Relaxed point defects in Zn2Sn2As3P (C2)

Each is one defect in a periodic cell, named by the atoms that it adds and removes. Nearby atoms may have rearranged, and its site needn't be the most stable one. Unless it was free, the lattice is the bulk crystal's, which may come from another functional.

Zn in place of one As atom (As17P6Sn12Zn13, charge -2, atomic moments summing to 0.5 μB), loosely relaxed in r2SCAN+rVV10:
48
Lattice="6.4837 8.6879 -0.0038 6.4837 -8.6879 -0.0038 5.1349 0 -10.3454" pbc="T T T"
As 11.624 -1.558 -10.34
As 11.631 4.238 -10.313
Zn 9.676 -2.887 -9.608
Zn 16.252 -0.017 -9.631
Zn 9.69 2.895 -9.591
As 14.226 -4.348 -9.223
As 7.837 -1.367 -9.153
As 14.351 1.463 -9.133
Sn 12.289 0.054 -8.38
Sn 12.3 5.891 -8.39
Sn 12.277 -5.865 -8.23
P 10.345 -4.208 -7.796
P 10.367 1.538 -7.774
P 10.351 7.376 -7.728
Sn 8.427 5.796 -7.177
Sn 8.432 -5.695 -7.105
Sn 8.301 0.201 -7.029
As 6.381 -4.285 -6.318
As 12.899 -1.454 -6.338
Zn 6.277 1.486 -6.078
Zn 11.012 -2.972 -5.906
Zn 10.978 2.873 -5.943
Zn 4.404 0.012 -5.841
As 9.132 -1.565 -5.208
As 9.034 4.191 -5.179
As 8.975 -7.334 -5.142
Zn 7.195 -2.866 -4.47
Zn 13.565 -0.042 -4.441
Zn 7.178 2.821 -4.291
As 5.255 -1.398 -4.029
As 11.698 1.485 -4.037
As 5.294 4.331 -3.999
Sn 9.706 -5.741 -3.208
Sn 9.703 0.02 -3.22
Sn 9.727 5.814 -3.224
P 7.772 -4.207 -2.604
P 7.79 7.346 -2.594
P 7.826 1.553 -2.456
Sn 5.854 -5.753 -1.959
Sn 5.852 0.058 -1.947
Sn 5.847 5.843 -1.937
As 3.829 -4.325 -1.134
As 10.304 -1.412 -1.128
As 3.819 1.476 -1.137
Zn 8.41 -2.917 -0.729
Zn 1.915 -0.04 -0.71
Zn 8.445 2.88 -0.617
As 6.512 -7.328 -0.018

Sn in place of one Zn atom (As48P16Sn33Zn31, charge +2), relaxed in r2SCAN+rVV10:
128
Lattice="5.1349 11.5839 -10.3454 -5.1349 11.5839 10.3454 15.5349 0 -5.1802" pbc="T T T"
Zn 18.741 11.62 -14.845
P 19.364 10.21 -13.023
Sn 17.397 8.715 -12.277
As 15.408 10.182 -11.509
As 11.628 10.04 -10.348
As 17.963 13.037 -10.307
Zn 16.167 5.774 -9.626
Zn 9.719 8.667 -9.641
Zn 16.107 11.519 -9.6
Zn 9.711 14.466 -9.638
Zn 16.183 17.386 -9.633
As 14.289 7.282 -9.196
As 7.825 10.177 -9.225
As 14.283 13.093 -9.191
Sn 12.261 5.859 -8.394
Sn 5.846 8.706 -8.407
Sn 12.267 11.643 -8.393
P 16.816 4.484 -7.765
P 10.332 7.378 -7.768
P 10.337 13.173 -7.767
P 16.79 16.08 -7.766
P 16.795 10.271 -7.743
Sn 14.881 2.978 -7.151
Sn 8.429 5.842 -7.131
Sn 14.866 8.74 -7.118
Sn 8.475 11.592 -7.149
Sn 14.88 14.547 -7.11
As 6.512 13.182 -6.376
As 12.862 4.391 -6.331
As 6.387 7.255 -6.331
As 12.863 10.187 -6.322
As 12.853 15.973 -6.327
Zn 10.996 8.667 -5.91
Zn 10.976 14.467 -5.897
Sn 4.503 11.612 -5.842
As 9.058 4.238 -5.167
As 2.579 7.112 -5.169
As 9.09 10.033 -5.159
As 9.063 15.828 -5.175
As 15.524 18.718 -5.183
Zn 7.128 2.886 -4.459
Zn 13.618 5.807 -4.482
Zn 7.21 8.627 -4.499
Zn 13.603 17.36 -4.451
Zn 13.612 11.581 -4.449
Zn 7.14 14.53 -4.375
Zn 7.128 20.273 -4.45
As 11.705 1.489 -4.041
As 5.239 4.38 -4.019
As 11.726 7.288 -4.021
As 11.724 13.081 -4.019
As 5.233 16.001 -4.021
As 11.716 18.864 -4.028
As 5.284 10.071 -3.881
Sn 9.671 0.07 -3.228
Sn 3.203 2.96 -3.22
Sn 9.695 5.865 -3.23
Sn 3.131 8.702 -3.184
Sn 9.71 11.655 -3.202
Sn 9.683 17.439 -3.212
Sn 3.228 14.608 -3.144
P 7.754 1.589 -2.593
P 14.245 4.517 -2.603
P 7.76 7.373 -2.584
P 14.242 10.277 -2.593
P 7.772 13.169 -2.577
P 14.243 16.063 -2.596
P 7.76 18.967 -2.593
Sn 5.836 0.067 -1.956
Sn 12.3 3.022 -2.036
Sn 5.84 5.845 -1.956
Sn 12.326 8.759 -1.954
Sn 5.857 11.696 -1.871
Sn 12.323 14.548 -1.95
Sn 5.846 17.457 -1.935
As 3.817 1.497 -1.158
As 10.286 4.397 -1.151
As 10.297 15.97 -1.157
As 3.807 18.867 -1.159
As 3.828 7.277 -1.133
As 10.301 10.179 -1.149
As 3.789 13.071 -1.129
Zn 8.404 2.885 -0.738
Zn 1.931 5.78 -0.726
Zn 8.42 8.679 -0.732
Zn 1.902 11.568 -0.699
Zn 8.413 14.482 -0.717
Zn 1.921 17.374 -0.725
Zn 8.394 20.253 -0.723
As 0.012 1.348 -0.025
As 6.498 4.243 0.005
As 0.024 7.141 0.008
As 6.506 10.026 0.024
As 0.001 12.935 0.016
As 6.492 15.826 0.002
Zn 4.563 8.691 0.734
Zn 11.054 11.583 0.713
Zn 4.564 14.488 0.73
As 9.157 13.071 1.145
As 2.666 15.974 1.148
As 2.692 4.389 1.155
As 9.151 7.286 1.151
As 2.67 10.177 1.161
Sn 0.611 3.013 1.874
Sn 7.121 5.863 1.958
Sn 0.636 8.761 1.963
Sn 7.129 11.66 1.974
Sn 0.643 14.548 1.967
P 5.192 7.379 2.587
P 11.681 10.276 2.572
P 5.189 13.169 2.579
Sn 3.265 5.87 3.23
Sn 9.763 8.764 3.209
Sn 3.267 11.653 3.223
As 1.244 7.293 4.025
As 7.732 10.168 4.025
As 1.244 13.073 4.022
Zn -0.649 5.814 4.443
Zn 5.833 8.683 4.445
Zn -0.642 11.576 4.444
Zn 5.836 14.483 4.424
Zn -0.637 17.345 4.445
As -2.564 7.148 5.18
As 3.921 10.035 5.172
As -2.556 12.929 5.175
As 0.105 10.184 6.322
Sn -1.92 8.761 7.128
Zn -3.199 11.585 9.596

Zn in place of one Sn atom (As48P16Sn31Zn33, charge -2), relaxed in r2SCAN+rVV10:
128
Lattice="5.1349 11.5839 -10.3454 -5.1349 11.5839 10.3454 15.5349 0 -5.1802" pbc="T T T"
Zn 18.831 11.62 -14.841
P 19.383 10.296 -12.945
Sn 17.476 8.768 -12.303
As 15.434 10.181 -11.509
As 11.626 10.047 -10.348
Zn 16.192 17.366 -9.65
Zn 16.179 5.781 -9.618
Zn 9.689 8.703 -9.62
Zn 16.191 11.589 -9.639
Zn 9.633 14.544 -9.615
As 14.287 7.29 -9.19
As 7.805 10.208 -9.188
As 14.282 13.072 -9.198
Sn 12.268 5.845 -8.372
Sn 5.78 8.78 -8.392
Sn 12.228 11.672 -8.384
P 16.795 4.476 -7.755
P 10.333 7.38 -7.768
P 16.814 10.274 -7.776
P 10.297 13.188 -7.779
P 16.819 16.067 -7.775
Sn 8.409 5.866 -7.119
Sn 14.899 8.749 -7.11
Sn 8.321 11.724 -7.107
Sn 14.889 14.554 -7.137
Sn 14.917 2.901 -7.049
As 6.322 13.191 -6.455
As 12.889 4.383 -6.319
As 6.378 7.29 -6.332
As 12.863 10.181 -6.34
As 12.861 15.975 -6.337
Zn 10.967 8.69 -5.902
Zn 4.554 11.635 -5.924
Zn 10.953 14.483 -5.916
As 9.071 4.244 -5.173
As 2.571 7.144 -5.164
As 9.052 10.057 -5.202
As 2.578 12.937 -5.19
As 9.032 15.832 -5.187
Zn 7.133 2.901 -4.452
Zn 7.135 8.701 -4.46
Zn 13.606 11.576 -4.461
Zn 7.109 14.407 -4.517
Zn 13.613 17.378 -4.467
Zn 7.132 20.262 -4.464
Zn 13.624 5.753 -4.396
As 11.754 1.492 -4.018
As 5.232 4.391 -4.016
As 11.728 7.282 -4.036
As 5.235 10.198 -4.037
As 11.715 13.082 -4.033
As 5.252 15.971 -4.04
As 11.719 18.875 -4.021
Sn 9.713 0.091 -3.222
Sn 3.197 2.97 -3.195
Sn 9.7 5.861 -3.212
Sn 3.225 8.76 -3.21
Sn 9.682 11.647 -3.233
Sn 3.218 14.546 -3.24
Sn 9.683 17.436 -3.242
P 7.76 1.587 -2.593
P 7.761 7.381 -2.601
P 14.247 10.271 -2.6
P 7.762 13.18 -2.6
P 14.238 16.067 -2.601
P 7.759 18.963 -2.591
Sn 5.818 0.086 -1.951
Sn 12.398 3.014 -1.984
Sn 12.32 8.748 -1.962
Sn 5.845 11.656 -1.962
Sn 12.314 14.542 -1.957
Sn 5.829 17.438 -1.967
Sn 5.84 5.863 -1.946
As 10.314 4.37 -1.169
As 3.799 7.271 -1.154
As 10.3 10.184 -1.165
As 3.815 13.08 -1.164
As 10.294 15.981 -1.163
As 3.816 18.882 -1.154
As 3.793 1.494 -1.135
Zn 8.412 2.897 -0.735
Zn 1.951 5.72 -0.672
Zn 8.411 8.682 -0.735
Zn 1.929 11.577 -0.732
Zn 8.411 14.469 -0.731
Zn 1.927 17.377 -0.733
Zn 8.408 20.268 -0.73
As 6.488 4.238 -0.001
As 0.014 7.118 0.008
As 6.49 10.039 -0.004
As 0.005 12.934 0
As 6.496 15.837 -0.002
As 0.01 18.734 0.004
As 0.066 1.44 0.141
Zn 4.564 8.674 0.711
Zn 11.038 11.586 0.715
Zn 4.57 14.476 0.712
As 9.161 7.279 1.144
As 2.538 4.3 1.201
As 2.669 10.178 1.153
As 9.156 13.094 1.159
As 2.674 15.977 1.152
Sn 7.116 5.867 1.944
Sn 7.137 11.654 1.949
Zn 0.606 3.005 1.967
Sn 0.641 8.736 1.961
Sn 0.64 14.55 1.955
P -1.187 4.419 2.557
P 5.185 7.374 2.581
P 11.671 10.283 2.58
P 5.199 13.172 2.58
Sn 3.25 5.811 3.145
Sn 9.749 8.761 3.21
Sn 3.278 11.651 3.217
As 1.263 7.272 4.018
As 7.729 10.187 4.02
As 1.249 13.078 4.018
Zn -0.645 5.759 4.387
Zn 5.843 8.681 4.433
Zn -0.641 11.571 4.446
Zn 5.866 14.469 4.449
Zn -0.646 17.372 4.445
As -2.541 7.135 5.168
As 3.93 10.043 5.18
As -2.556 12.936 5.181
As 0.103 10.177 6.331
Sn -1.944 8.76 7.122
Zn -3.289 11.612 9.635
